Relaxed structures from a DFT study of an N vacancy near the interface of pseudomorphic Al0.25Ga0.75N on GaN(0001)

They can include metastable forms and reference structures, such as a clean host or a free molecule. Learned potentials proposed many of the starting structures, and made any amorphous part.

A periodic cell (Al20Ga140N159, charge -1), relaxed in r2SCAN:
319
Lattice="12.7344 0 0 0 11.0283 0 0 0 25.7721" pbc="T T T"
N 3.168 1.834 0.673
N 6.355 1.834 0.712
N 9.542 1.834 0.665
N 12.72 1.834 0.703
N 1.578 4.59 0.712
N 4.765 4.588 0.718
N 7.951 4.587 0.709
N 11.132 4.588 0.702
N 3.172 7.348 0.715
N 6.357 7.342 0.673
N 9.541 7.348 0.714
N 12.723 7.348 0.665
N 1.582 10.103 0.713
N 4.76 10.101 0.724
N 7.949 10.102 0.711
N 11.131 10.107 0.708
Ga 1.582 0.917 1.333
Ga 4.759 0.917 1.334
Ga 7.953 0.916 1.329
Ga 11.127 0.918 1.333
Ga 3.171 3.666 1.337
Ga 6.359 3.67 1.343
Ga 9.542 3.665 1.333
Ga 12.722 3.67 1.34
Ga 1.575 6.431 1.334
Ga 4.769 6.43 1.338
Ga 7.945 6.428 1.334
Ga 11.137 6.429 1.33
Ga 6.358 9.178 1.334
Ga 9.541 9.187 1.341
Ga 12.722 9.181 1.331
Ga 3.17 9.184 1.35
N 1.587 0.918 3.291
N 4.768 0.918 3.293
N 7.956 0.918 3.289
N 11.136 0.919 3.291
N 3.178 3.672 3.294
N 6.362 3.675 3.298
N 9.546 3.672 3.291
N 12.729 3.674 3.295
N 1.584 6.432 3.292
N 4.771 6.433 3.295
N 7.952 6.432 3.292
N 11.14 6.431 3.289
N 3.177 9.188 3.303
N 6.362 9.186 3.293
N 9.546 9.188 3.296
N 12.728 9.186 3.29
Ga 3.178 1.836 3.932
Ga 6.363 1.836 3.927
Ga 9.546 1.836 3.93
Ga 12.729 1.836 3.928
Ga 1.587 4.594 3.928
Ga 4.77 4.594 3.929
Ga 7.955 4.594 3.928
Ga 11.138 4.594 3.927
Ga 3.178 7.349 3.932
Ga 9.547 7.35 3.925
Ga 6.363 7.351 3.933
Ga 12.729 7.351 3.93
Ga 1.585 10.108 3.929
Ga 4.771 10.108 3.928
Ga 7.954 10.108 3.926
Ga 11.138 10.108 3.926
N 0.001 1.84 5.883
N 3.184 1.84 5.886
N 6.367 1.839 5.883
N 9.551 1.84 5.884
N 1.593 4.598 5.883
N 4.775 4.597 5.885
N 7.959 4.598 5.883
N 11.143 4.598 5.882
N 0.001 7.354 5.884
N 3.184 7.353 5.887
N 6.367 7.354 5.886
N 9.551 7.354 5.881
N 1.592 10.111 5.884
N 4.776 10.111 5.884
N 7.958 10.111 5.882
N 11.143 10.111 5.882
Ga 1.593 0.921 6.522
Ga 4.777 0.92 6.523
Ga 7.959 0.92 6.521
Ga 11.144 0.921 6.52
Ga 0.002 3.679 6.52
Ga 3.185 3.678 6.524
Ga 6.367 3.678 6.521
Ga 9.552 3.68 6.521
Ga 1.593 6.435 6.524
Ga 4.776 6.435 6.526
Ga 7.96 6.436 6.522
Ga 11.142 6.437 6.521
Ga 0.001 9.193 6.522
Ga 3.185 9.192 6.525
Ga 6.367 9.192 6.523
Ga 9.551 9.192 6.52
N 1.601 0.923 8.474
N 4.782 0.923 8.475
N 7.965 0.924 8.472
N 11.151 0.923 8.472
N 0.008 3.683 8.474
N 3.191 3.681 8.477
N 6.372 3.681 8.475
N 9.557 3.684 8.473
N 1.598 6.438 8.477
N 4.782 6.438 8.479
N 7.964 6.441 8.474
N 11.148 6.442 8.473
N 0.008 9.195 8.473
N 3.191 9.194 8.48
N 6.372 9.195 8.476
N 9.555 9.195 8.473
Ga 0.011 1.843 9.11
Ga 3.193 1.843 9.118
Ga 6.374 1.842 9.116
Ga 9.558 1.844 9.109
Ga 1.602 4.601 9.118
Ga 4.782 4.6 9.121
Ga 7.963 4.604 9.113
Ga 11.15 4.605 9.111
Ga 0.007 7.358 9.116
Ga 3.191 7.356 9.121
Ga 6.373 7.359 9.12
Ga 9.556 7.358 9.118
Ga 1.598 10.115 9.118
Ga 4.784 10.115 9.122
Ga 7.964 10.115 9.116
Ga 11.149 10.112 9.111
N 0.021 1.847 11.059
N 3.202 1.846 11.067
N 6.38 1.844 11.065
N 9.568 1.85 11.055
N 1.61 4.605 11.07
N 4.788 4.603 11.073
N 7.966 4.61 11.062
N 11.158 4.613 11.06
N 0.012 7.361 11.065
N 3.197 7.356 11.074
N 6.377 7.363 11.071
N 9.559 7.361 11.071
N 1.602 10.118 11.07
N 4.79 10.119 11.075
N 7.967 10.119 11.065
N 11.155 10.112 11.06
Ga 1.611 0.929 11.713
Ga 4.794 0.929 11.724
Ga 7.975 0.929 11.707
Ga 11.164 0.924 11.69
Ga 0.013 3.687 11.698
Ga 3.2 3.682 11.719
Ga 6.381 3.68 11.71
Ga 9.563 3.696 11.691
Ga 1.602 6.442 11.717
Ga 4.79 6.44 11.723
Ga 7.968 6.445 11.72
Ga 11.153 6.449 11.716
Ga 0.01 9.198 11.715
Ga 3.197 9.198 11.707
Ga 6.382 9.201 11.726
Ga 9.557 9.203 11.71
N 11.153 0.938 13.631
N 8.023 0.957 13.65
N 0.017 3.691 13.64
N 9.569 3.68 13.632
N 3.198 9.196 13.65
N 1.65 0.947 13.666
N 4.776 0.946 13.677
N 3.205 3.65 13.675
N 6.388 3.675 13.653
N 1.574 6.461 13.673
N 4.824 6.455 13.679
N 7.941 6.466 13.676
N 11.182 6.477 13.671
N 0.013 9.167 13.669
N 6.388 9.172 13.681
N 9.554 9.212 13.652
Al 9.598 1.869 14.211
Al 3.213 1.844 14.282
Ga 6.414 1.835 14.327
Ga 0.023 1.85 14.282
Ga 1.611 4.603 14.292
Ga 4.805 4.593 14.31
Ga 7.973 4.605 14.294
Ga 11.159 4.616 14.284
Al 0.013 7.367 14.28
Ga 3.2 7.357 14.298
Al 6.383 7.368 14.288
Ga 9.557 7.38 14.307
Ga 1.606 10.119 14.293
Ga 4.791 10.118 14.301
Ga 11.15 10.123 14.29
Ga 7.974 10.153 14.33
N 9.696 1.928 16.041
N 3.217 1.84 16.169
N 0.051 1.893 16.232
N 1.587 4.587 16.245
N 7.941 4.584 16.247
N 11.209 4.626 16.234
N 0.013 7.372 16.171
N 6.376 7.363 16.175
N 1.631 10.097 16.246
N 4.745 10.09 16.247
N 11.111 10.106 16.245
N 6.429 1.85 16.271
N 4.843 4.563 16.266
N 3.199 7.383 16.251
N 9.548 7.427 16.266
N 7.99 10.16 16.276
Ga 11.171 0.951 16.814
Al 0.018 3.694 16.837
Ga 9.589 3.695 16.816
Ga 1.629 0.931 16.851
Ga 4.812 0.922 16.86
Al 6.406 3.63 16.885
Ga 3.207 3.666 16.856
Ga 1.592 6.445 16.853
Ga 4.801 6.428 16.862
Ga 7.956 6.443 16.859
Ga 11.151 6.474 16.855
Al 3.189 9.188 16.851
Ga 6.383 9.207 16.863
Al 9.52 9.247 16.884
Ga 12.731 9.202 16.852
Ga 8.17 1.05 17.022
N 0 3.692 18.73
N 3.143 9.159 18.741
N 1.613 0.934 18.808
N 4.675 0.899 18.802
N 11.145 0.945 18.775
N 6.4 3.535 18.781
N 3.178 3.622 18.812
N 9.579 3.685 18.777
N 1.54 6.45 18.809
N 4.801 6.391 18.819
N 7.908 6.432 18.814
N 11.148 6.498 18.811
N 6.292 9.089 18.805
N 12.699 9.161 18.809
N 9.437 9.282 18.78
Al 9.539 1.844 19.224
Al 3.168 1.824 19.414
Ga -0.001 1.855 19.402
Ga 4.81 4.512 19.417
Ga 1.588 4.59 19.408
Ga 7.946 4.554 19.404
Ga 11.149 4.625 19.401
Ga 3.179 7.329 19.411
Al 6.345 7.319 19.416
Ga 9.499 7.411 19.411
Al 12.717 7.365 19.41
Ga 1.571 10.102 19.408
Ga 4.728 10.076 19.41
Ga 11.084 10.122 19.401
Ga 6.412 1.562 19.486
Ga 7.737 10.265 19.49
N 9.489 1.807 21.183
N 3.156 1.825 21.308
N 6.345 7.331 21.31
N 12.717 7.346 21.302
N 12.708 1.873 21.364
N 1.545 4.568 21.37
N 4.791 4.559 21.379
N 7.907 4.563 21.368
N 11.16 4.567 21.363
N 3.167 7.376 21.373
N 9.532 7.38 21.373
N 1.602 10.082 21.371
N 4.714 10.072 21.38
N 11.084 10.083 21.365
N 6.322 1.868 21.453
N 7.961 10.05 21.457
Ga 11.088 0.922 21.924
Ga 9.527 3.635 21.924
Ga 1.569 0.914 21.969
Ga 4.735 0.903 21.993
Ga 7.931 0.901 21.972
Ga 3.168 3.655 21.974
Al 6.348 3.663 21.98
Al 12.717 3.67 21.965
Ga 1.567 6.428 21.97
Ga 4.762 6.417 21.971
Ga 7.937 6.422 21.969
Ga 11.127 6.428 21.963
Al 3.159 9.177 21.974
Ga 6.334 9.158 21.995
Al 9.529 9.176 21.979
Ga 12.708 9.181 21.966
N 1.605 0.931 23.931
N 7.983 0.933 23.94
N 11.082 0.937 23.901
N 3.167 3.626 23.935
N 9.537 3.617 23.901
N 6.352 3.675 23.88
N 12.72 3.669 23.861
N 1.54 6.445 23.931
N 4.792 6.442 23.935
N 7.911 6.444 23.932
N 11.162 6.443 23.926
N 12.716 9.144 23.928
N 3.162 9.179 23.871
N 9.543 9.177 23.878
N 4.714 0.924 23.953
N 6.34 9.134 23.954
Al 3.162 1.829 24.545
Ga 6.351 1.834 24.522
Al 9.535 1.83 24.535
Ga 12.71 1.834 24.515
Ga 1.572 4.585 24.528
Ga 4.764 4.584 24.534
Ga 7.947 4.582 24.521
Ga 11.127 4.581 24.513
Ga 3.167 7.346 24.53
Al 6.351 7.337 24.545
Ga 9.538 7.346 24.53
Al 12.717 7.345 24.534
Ga 1.577 10.099 24.528
Ga 4.749 10.094 24.542
Ga 7.947 10.097 24.521
Ga 11.122 10.106 24.52

A periodic cell (Al20Ga140N159, net moment 1 μB), relaxed in r2SCAN:
319
Lattice="12.7344 0 0 0 11.0283 0 0 0 25.7721" pbc="T T T"
N 0.004 1.834 0.712
N 3.189 1.832 0.659
N 6.37 1.835 0.708
N 9.555 1.832 0.666
N 1.594 4.589 0.711
N 4.782 4.587 0.705
N 7.959 4.586 0.708
N 11.147 4.588 0.713
N 0.004 7.346 0.668
N 3.188 7.349 0.711
N 6.37 7.346 0.669
N 9.554 7.346 0.717
N 1.597 10.103 0.712
N 4.777 10.106 0.708
N 7.964 10.103 0.711
N 11.146 10.103 0.717
Ga 1.602 0.917 1.335
Ga 4.774 0.918 1.336
Ga 7.967 0.916 1.336
Ga 11.141 0.917 1.339
Ga 0.004 3.671 1.349
Ga 3.188 3.664 1.333
Ga 6.37 3.67 1.348
Ga 9.552 3.664 1.336
Ga 1.591 6.431 1.337
Ga 4.783 6.429 1.335
Ga 7.956 6.428 1.338
Ga 11.152 6.43 1.34
Ga 0.005 9.179 1.34
Ga 3.188 9.186 1.347
Ga 6.37 9.18 1.334
Ga 9.553 9.184 1.349
N 1.595 0.918 3.292
N 4.774 0.918 3.292
N 7.961 0.918 3.292
N 11.141 0.918 3.294
N 0 3.674 3.301
N 3.184 3.672 3.29
N 6.367 3.674 3.299
N 9.55 3.672 3.293
N 1.59 6.432 3.293
N 4.777 6.431 3.292
N 7.957 6.431 3.293
N 11.145 6.432 3.295
N 0.001 9.186 3.295
N 3.184 9.188 3.3
N 6.367 9.186 3.292
N 9.551 9.188 3.301
Ga 0.001 1.835 3.931
Ga 3.184 1.837 3.934
Ga 6.367 1.835 3.931
Ga 9.551 1.836 3.934
Ga 1.593 4.594 3.93
Ga 4.775 4.594 3.93
Ga 7.96 4.593 3.932
Ga 11.142 4.593 3.932
Ga 3.184 7.35 3.93
Ga 9.551 7.349 3.932
Ga 0.001 7.35 3.936
Ga 6.367 7.35 3.933
Ga 1.592 10.108 3.931
Ga 4.777 10.108 3.93
Ga 7.958 10.108 3.93
Ga 11.143 10.108 3.932
N 3.181 1.839 5.888
N 6.365 1.839 5.886
N 9.548 1.839 5.888
N 12.731 1.839 5.887
N 1.589 4.597 5.886
N 4.773 4.597 5.886
N 7.957 4.597 5.887
N 11.14 4.597 5.887
N 3.181 7.353 5.886
N 6.365 7.354 5.887
N 9.548 7.353 5.887
N 12.732 7.354 5.89
N 1.589 10.111 5.887
N 4.773 10.111 5.886
N 7.957 10.111 5.886
N 11.14 10.111 5.887
Ga 1.588 0.92 6.524
Ga 4.773 0.92 6.523
Ga 7.956 0.92 6.524
Ga 11.14 0.92 6.525
Ga 3.18 3.679 6.523
Ga 6.364 3.678 6.524
Ga 9.548 3.678 6.524
Ga 12.731 3.678 6.524
Ga 1.589 6.435 6.524
Ga 4.773 6.435 6.523
Ga 7.957 6.435 6.525
Ga 11.139 6.435 6.525
Ga 3.181 9.192 6.523
Ga 6.365 9.192 6.523
Ga 9.548 9.192 6.525
Ga 12.731 9.193 6.525
N 1.584 0.924 8.478
N 4.769 0.923 8.478
N 7.953 0.924 8.479
N 11.136 0.923 8.48
N 3.177 3.682 8.477
N 6.362 3.682 8.48
N 9.546 3.681 8.479
N 12.728 3.68 8.482
N 1.586 6.438 8.478
N 4.771 6.44 8.477
N 7.954 6.439 8.48
N 11.136 6.438 8.481
N 3.178 9.195 8.48
N 6.363 9.196 8.477
N 9.546 9.196 8.482
N 12.728 9.195 8.48
Ga 3.176 1.843 9.111
Ga 6.361 1.842 9.115
Ga 9.545 1.843 9.115
Ga 12.727 1.841 9.118
Ga 1.586 4.601 9.116
Ga 4.768 4.603 9.114
Ga 7.956 4.602 9.116
Ga 11.135 4.601 9.118
Ga 3.178 7.356 9.116
Ga 6.362 7.359 9.115
Ga 9.545 7.357 9.12
Ga 12.728 7.357 9.115
Ga 1.585 10.115 9.116
Ga 4.772 10.114 9.115
Ga 7.953 10.115 9.117
Ga 11.137 10.115 9.121
N 3.172 1.847 11.063
N 6.357 1.845 11.071
N 9.541 1.846 11.068
N 12.722 1.842 11.075
N 1.584 4.604 11.071
N 4.763 4.608 11.068
N 7.957 4.606 11.072
N 11.13 4.604 11.075
N 3.175 7.357 11.072
N 6.361 7.364 11.069
N 9.544 7.361 11.077
N 12.726 7.359 11.068
N 1.581 10.117 11.072
N 4.772 10.116 11.071
N 7.949 10.12 11.073
N 11.135 10.119 11.079
Ga 1.583 0.927 11.71
Ga 4.761 0.926 11.703
Ga 7.951 0.929 11.711
Ga 11.128 0.929 11.719
Ga 3.175 3.683 11.707
Ga 6.358 3.69 11.692
Ga 9.542 3.68 11.716
Ga 12.725 3.684 11.701
Ga 1.582 6.442 11.711
Ga 4.77 6.446 11.711
Ga 7.95 6.444 11.713
Ga 11.136 6.442 11.714
Ga 3.176 9.198 11.7
Ga 6.363 9.2 11.718
Ga 9.539 9.201 11.71
Ga 12.726 9.196 11.713
N 6.356 3.698 13.635
N 12.722 3.685 13.649
N 3.175 9.2 13.646
N 1.607 0.946 13.669
N 4.724 0.943 13.659
N 11.091 0.948 13.682
N 7.972 0.953 13.67
N 9.539 3.644 13.68
N 3.173 3.652 13.666
N 1.552 6.46 13.671
N 4.801 6.47 13.671
N 7.919 6.464 13.673
N 11.163 6.459 13.674
N 6.367 9.173 13.681
N 9.533 9.208 13.662
N 12.725 9.162 13.673
Al 3.168 1.849 14.267
Al 9.525 1.842 14.293
Ga 12.72 1.847 14.288
Ga 6.343 1.857 14.26
Ga 1.581 4.604 14.286
Ga 4.764 4.612 14.28
Ga 7.949 4.608 14.285
Ga 11.13 4.602 14.292
Ga 3.175 7.364 14.288
Al 6.363 7.37 14.282
Ga 9.541 7.365 14.291
Al 12.725 7.359 14.277
Ga 1.584 10.118 14.287
Ga 4.768 10.118 14.287
Ga 7.949 10.141 14.317
Ga 11.134 10.117 14.292
N 9.515 1.835 16.202
N 3.159 1.851 16.16
N 6.306 1.918 16.197
N 12.717 1.879 16.244
N 1.548 4.585 16.242
N 4.788 4.607 16.235
N 7.921 4.591 16.241
N 3.175 7.401 16.243
N 6.368 7.377 16.177
N 9.543 7.403 16.244
N 12.727 7.356 16.171
N 1.618 10.098 16.244
N 4.743 10.1 16.243
N 11.11 10.096 16.246
N 11.158 4.58 16.251
N 7.985 10.151 16.292
Ga 1.585 0.929 16.845
Ga 4.744 0.934 16.828
Ga 11.122 0.922 16.845
Ga 3.175 3.682 16.841
Al 6.346 3.708 16.825
Al 12.724 3.68 16.844
Ga 1.581 6.443 16.848
Ga 4.778 6.46 16.849
Al 3.183 9.2 16.845
Ga 7.878 1.002 16.937
Ga 9.535 3.67 16.857
Ga 7.95 6.449 16.851
Ga 11.14 6.442 16.851
Ga 6.375 9.21 16.873
Al 9.547 9.205 16.857
Ga 12.732 9.186 16.851
N 0.001 3.668 18.736
N 6.353 3.716 18.714
N 9.595 9.144 18.738
N 3.201 9.197 18.736
N 1.634 0.937 18.802
N 4.745 0.94 18.785
N 11.128 0.919 18.8
N 3.184 3.644 18.799
N 9.536 3.586 18.816
N 7.936 6.447 18.808
N 11.183 6.425 18.808
N 1.567 6.451 18.805
N 4.82 6.477 18.806
N 0.017 9.143 18.808
N 6.422 9.191 18.828
Ga 6.418 1.841 19.28
Ga 0.015 1.84 19.411
Al 3.194 1.844 19.402
Al 9.584 1.781 19.437
Ga 1.587 4.591 19.408
Ga 4.775 4.61 19.406
Ga 7.95 4.586 19.406
Ga 11.147 4.568 19.413
Al 0.006 7.341 19.41
Ga 9.563 7.335 19.419
Ga 3.19 7.367 19.411
Al 6.389 7.372 19.413
Ga 1.612 10.104 19.409
Ga 4.797 10.111 19.407
Ga 11.151 10.085 19.416
Ga 8.072 10.167 19.451
N 3.196 1.833 21.29
N 9.556 1.826 21.307
N 6.404 1.856 21.287
N 0.007 7.342 21.299
N 6.374 7.342 21.3
N 0.007 1.865 21.367
N 1.563 4.568 21.366
N 4.814 4.567 21.361
N 7.934 4.569 21.362
N 11.18 4.561 21.369
N 3.191 7.384 21.369
N 9.562 7.372 21.376
N 1.634 10.084 21.367
N 4.753 10.082 21.364
N 8.003 10.055 21.421
N 11.12 10.076 21.374
Ga 4.793 0.918 21.94
Al 6.378 3.657 21.942
Ga 1.612 0.915 21.97
Ga 7.971 0.897 21.968
Ga 11.15 0.904 21.979
Al 0.007 3.665 21.974
Ga 3.19 3.662 21.967
Ga 9.553 3.663 21.973
Ga 1.593 6.429 21.972
Ga 4.79 6.428 21.97
Ga 7.958 6.428 21.975
Ga 11.159 6.423 21.976
Ga 0.012 9.172 21.974
Al 3.193 9.185 21.971
Ga 6.37 9.167 21.979
Al 9.567 9.167 21.993
N 6.372 3.659 23.842
N 1.635 0.932 23.926
N 4.753 0.936 23.906
N 7.999 0.931 23.926
N 11.114 0.93 23.931
N 3.188 3.629 23.923
N 9.556 3.627 23.928
N 0.006 3.667 23.866
N 1.564 6.446 23.928
N 4.816 6.444 23.927
N 7.929 6.443 23.931
N 11.185 6.442 23.932
N 0.009 9.141 23.931
N 6.369 9.139 23.937
N 3.191 9.184 23.864
N 9.564 9.176 23.881
Ga 0.008 1.835 24.532
Al 3.194 1.831 24.53
Ga 6.374 1.834 24.528
Al 9.555 1.829 24.54
Ga 1.594 4.585 24.531
Ga 4.787 4.582 24.522
Ga 7.956 4.581 24.525
Ga 11.152 4.583 24.534
Al 0.007 7.343 24.542
Ga 3.191 7.35 24.53
Al 6.371 7.343 24.543
Ga 9.557 7.342 24.538
Ga 1.603 10.1 24.531
Ga 4.778 10.104 24.526
Ga 7.968 10.096 24.528
Ga 11.149 10.097 24.539

A periodic cell (Al20Ga140N159, charge +2, net moment 1 μB), relaxed in r2SCAN:
319
Lattice="12.7344 0 0 0 11.0283 0 0 0 25.7721" pbc="T T T"
N 3.183 1.838 0.669
N 6.367 1.839 0.714
N 9.548 1.837 0.668
N 12.733 1.84 0.715
N 1.589 4.594 0.713
N 4.777 4.594 0.714
N 7.956 4.594 0.716
N 11.143 4.594 0.715
N 3.183 7.354 0.713
N 6.367 7.353 0.67
N 9.549 7.354 0.715
N 12.733 7.352 0.668
N 1.592 10.108 0.714
N 4.773 10.108 0.716
N 7.959 10.11 0.714
N 11.139 10.108 0.716
Ga 1.596 0.922 1.348
Ga 4.769 0.922 1.349
Ga 11.136 0.922 1.349
Ga 3.182 3.67 1.348
Ga 9.55 3.67 1.349
Ga 1.585 6.436 1.346
Ga 4.779 6.436 1.348
Ga 7.952 6.437 1.35
Ga 11.147 6.437 1.348
Ga 0 9.183 1.348
Ga 6.366 9.184 1.349
Ga 7.963 0.922 1.351
Ga 0 3.676 1.36
Ga 6.365 3.676 1.361
Ga 3.182 9.189 1.359
Ga 9.55 9.19 1.361
N 1.592 0.92 3.297
N 4.773 0.92 3.297
N 7.959 0.92 3.299
N 11.139 0.92 3.297
N 3.182 3.674 3.297
N 6.366 3.675 3.305
N 9.549 3.673 3.297
N 12.733 3.676 3.304
N 1.589 6.434 3.296
N 4.776 6.434 3.297
N 7.956 6.434 3.298
N 11.143 6.434 3.297
N 3.183 9.19 3.304
N 6.366 9.188 3.298
N 9.549 9.19 3.305
N 12.733 9.188 3.297
Ga -0.001 1.837 3.937
Ga 3.182 1.838 3.94
Ga 6.366 1.837 3.939
Ga 9.55 1.838 3.942
Ga 1.591 4.596 3.936
Ga 4.773 4.595 3.937
Ga 7.959 4.595 3.938
Ga 11.141 4.595 3.937
Ga -0.001 7.352 3.94
Ga 3.182 7.351 3.936
Ga 6.366 7.352 3.941
Ga 9.55 7.351 3.938
Ga 1.59 10.11 3.937
Ga 4.775 10.11 3.938
Ga 7.957 10.11 3.939
Ga 11.142 10.11 3.938
N 3.183 1.838 5.892
N 6.366 1.837 5.892
N 9.549 1.838 5.894
N 12.733 1.837 5.89
N 1.591 4.595 5.889
N 4.774 4.595 5.89
N 7.958 4.595 5.891
N 11.141 4.595 5.89
N 3.182 7.351 5.889
N 6.366 7.352 5.893
N 9.549 7.352 5.891
N 12.733 7.352 5.891
N 1.59 10.109 5.889
N 4.775 10.109 5.891
N 7.957 10.11 5.893
N 11.141 10.109 5.891
Ga 1.59 0.918 6.523
Ga 4.774 0.919 6.525
Ga 7.957 0.919 6.527
Ga 11.142 0.919 6.525
Ga -0.001 3.676 6.524
Ga 3.182 3.676 6.523
Ga 6.365 3.676 6.525
Ga 9.55 3.676 6.526
Ga 1.591 6.433 6.523
Ga 4.773 6.433 6.524
Ga 7.958 6.433 6.524
Ga 11.141 6.433 6.524
Ga -0.001 9.19 6.524
Ga 3.182 9.19 6.523
Ga 6.366 9.19 6.525
Ga 9.549 9.19 6.525
N 1.59 0.918 8.48
N 4.774 0.919 8.483
N 7.957 0.918 8.486
N 11.141 0.919 8.483
N 3.182 3.676 8.48
N 6.365 3.675 8.486
N 9.549 3.675 8.483
N 12.733 3.676 8.482
N 1.59 6.433 8.479
N 4.773 6.433 8.48
N 7.958 6.432 8.481
N 11.141 6.433 8.48
N 3.182 9.19 8.482
N 6.366 9.19 8.483
N 9.549 9.19 8.486
N 12.733 9.19 8.48
Ga -0.001 1.837 9.109
Ga 3.181 1.838 9.107
Ga 6.365 1.837 9.112
Ga 9.55 1.838 9.11
Ga 1.591 4.596 9.11
Ga 4.771 4.596 9.109
Ga 7.959 4.596 9.11
Ga 11.141 4.596 9.11
Ga 9.55 7.349 9.109
Ga -0.001 7.352 9.107
Ga 3.181 7.35 9.109
Ga 6.365 7.35 9.107
Ga 1.589 10.109 9.109
Ga 4.773 10.109 9.108
Ga 7.956 10.109 9.112
Ga 11.143 10.109 9.109
N -0.001 1.836 11.072
N 3.181 1.838 11.066
N 6.366 1.835 11.081
N 9.549 1.838 11.076
N 1.593 4.596 11.071
N 4.77 4.596 11.072
N 7.96 4.597 11.074
N 11.14 4.596 11.072
N 3.182 7.349 11.071
N 6.365 7.35 11.067
N 9.55 7.348 11.072
N -0.001 7.352 11.066
N 1.588 10.11 11.071
N 4.774 10.109 11.072
N 7.955 10.11 11.081
N 11.145 10.11 11.073
Ga 1.591 0.918 11.698
Ga 4.766 0.917 11.692
Ga 7.96 0.92 11.697
Ga 11.145 0.918 11.695
Ga 0 3.676 11.688
Ga 3.18 3.675 11.699
Ga 6.364 3.681 11.683
Ga 9.551 3.679 11.696
Ga 1.588 6.433 11.699
Ga 4.772 6.434 11.699
Ga 7.956 6.435 11.698
Ga 11.145 6.434 11.699
Ga 0 9.187 11.698
Ga 3.179 9.188 11.687
Ga 6.36 9.184 11.692
Ga 9.554 9.186 11.683
N -0.001 3.676 13.644
N 6.364 3.682 13.645
N 3.18 9.189 13.643
N 9.554 9.186 13.645
N 1.621 0.935 13.667
N 4.736 0.933 13.667
N 7.988 0.936 13.694
N 11.115 0.935 13.67
N 3.181 3.64 13.668
N 9.551 3.645 13.67
N 1.559 6.45 13.667
N 4.802 6.45 13.668
N 7.927 6.451 13.67
N 11.173 6.452 13.668
N 6.36 9.149 13.668
N 12.733 9.154 13.667
Ga 6.343 1.849 14.231
Al 9.567 1.848 14.233
Ga 7.956 10.084 14.231
Ga 0.005 1.841 14.269
Al 3.175 1.84 14.259
Ga 1.591 4.597 14.272
Ga 4.766 4.598 14.271
Ga 7.958 4.599 14.269
Ga 11.148 4.599 14.27
Al 6.362 7.345 14.259
Ga 9.552 7.346 14.271
Al 0.001 7.352 14.261
Ga 3.179 7.351 14.272
Ga 1.589 10.108 14.271
Ga 4.766 10.104 14.267
Ga 11.147 10.107 14.269
N 3.182 1.838 16.162
N 9.559 1.844 16.17
N 6.354 1.875 16.242
N 12.733 1.875 16.238
N 1.56 4.577 16.238
N 4.806 4.574 16.239
N 7.928 4.577 16.24
N 11.173 4.578 16.238
N 6.365 7.349 16.163
N 0 7.353 16.161
N 3.182 7.386 16.236
N 9.548 7.39 16.24
N 1.621 10.091 16.236
N 4.741 10.089 16.237
N 7.984 10.079 16.242
N 11.11 10.092 16.239
Ga 7.954 0.917 16.567
Ga 1.595 0.918 16.828
Ga 4.748 0.911 16.822
Ga 11.155 0.913 16.825
Al 0.003 3.678 16.83
Ga 3.179 3.671 16.833
Al 6.366 3.688 16.824
Ga 9.553 3.691 16.825
Ga 1.585 6.435 16.835
Ga 4.772 6.434 16.829
Ga 7.952 6.439 16.833
Ga 11.152 6.441 16.827
Ga 0.004 9.18 16.834
Al 3.175 9.185 16.831
Ga 6.346 9.171 16.823
Al 9.561 9.186 16.824
N 0 3.676 18.728
N 6.376 3.675 18.724
N 3.182 9.189 18.727
N 9.553 9.2 18.724
N 1.626 0.93 18.79
N 4.732 0.927 18.789
N 11.119 0.931 18.789
N 3.183 3.634 18.797
N 9.551 3.654 18.79
N 4.803 6.449 18.792
N 1.557 6.453 18.796
N 7.924 6.451 18.798
N 11.177 6.463 18.791
N 6.352 9.145 18.79
N 12.73 9.155 18.796
Al 3.158 1.842 19.408
Ga 0.038 1.853 19.411
Ga 1.588 4.599 19.409
Ga 4.754 4.609 19.413
Ga 7.954 4.602 19.422
Ga 11.179 4.624 19.411
Al 6.354 7.324 19.409
Ga 9.558 7.334 19.413
Al 0.006 7.358 19.406
Ga 3.175 7.358 19.409
Ga 1.596 10.1 19.41
Ga 4.75 10.094 19.419
Ga 11.151 10.101 19.421
Ga 6.199 1.932 19.464
Al 9.765 1.963 19.481
Ga 7.955 9.916 19.464
N 3.185 1.837 21.289
N 9.55 1.84 21.295
N -0.001 7.352 21.291
N 6.366 7.355 21.29
N 6.369 1.875 21.36
N 12.732 1.876 21.359
N 1.559 4.574 21.36
N 4.81 4.574 21.359
N 7.926 4.58 21.364
N 11.173 4.576 21.359
N 3.183 7.389 21.361
N 9.55 7.394 21.36
N 1.624 10.09 21.361
N 4.74 10.089 21.363
N 7.99 10.093 21.36
N 11.111 10.091 21.364
Ga 1.599 0.919 21.983
Ga 4.747 0.909 21.995
Ga 7.966 0.924 21.98
Ga 11.156 0.909 21.998
Al 0.003 3.678 21.981
Ga 3.179 3.669 21.982
Al 6.368 3.696 21.991
Ga 9.549 3.694 21.999
Ga 1.584 6.435 21.979
Ga 4.776 6.438 21.982
Ga 7.95 6.445 21.986
Ga 11.154 6.441 21.984
Ga 0.007 9.177 21.983
Al 3.175 9.184 21.98
Ga 6.344 9.173 21.995
Al 9.569 9.184 21.991
N 1.626 0.94 23.927
N 4.741 0.939 23.929
N 7.993 0.94 23.915
N 11.106 0.939 23.93
N 3.183 3.636 23.926
N 9.549 3.636 23.93
N 6.367 3.674 23.865
N 12.732 3.676 23.863
N 1.556 6.453 23.926
N 4.81 6.453 23.926
N 7.923 6.453 23.928
N 11.175 6.454 23.927
N 3.183 9.19 23.864
N 6.367 9.151 23.929
N 9.548 9.192 23.865
N 12.733 9.15 23.927
Ga 0.003 1.846 24.547
Ga 6.366 1.843 24.547
Ga 1.587 4.594 24.542
Ga 4.776 4.593 24.545
Ga 7.953 4.595 24.549
Ga 11.15 4.594 24.547
Ga 3.181 7.356 24.543
Ga 9.55 7.355 24.547
Ga 1.595 10.106 24.544
Ga 4.766 10.105 24.549
Ga 7.963 10.107 24.547
Ga 11.14 10.104 24.549
Al 3.181 1.84 24.552
Al 9.55 1.838 24.553
Al 6.366 7.35 24.553
Al 0 7.352 24.55
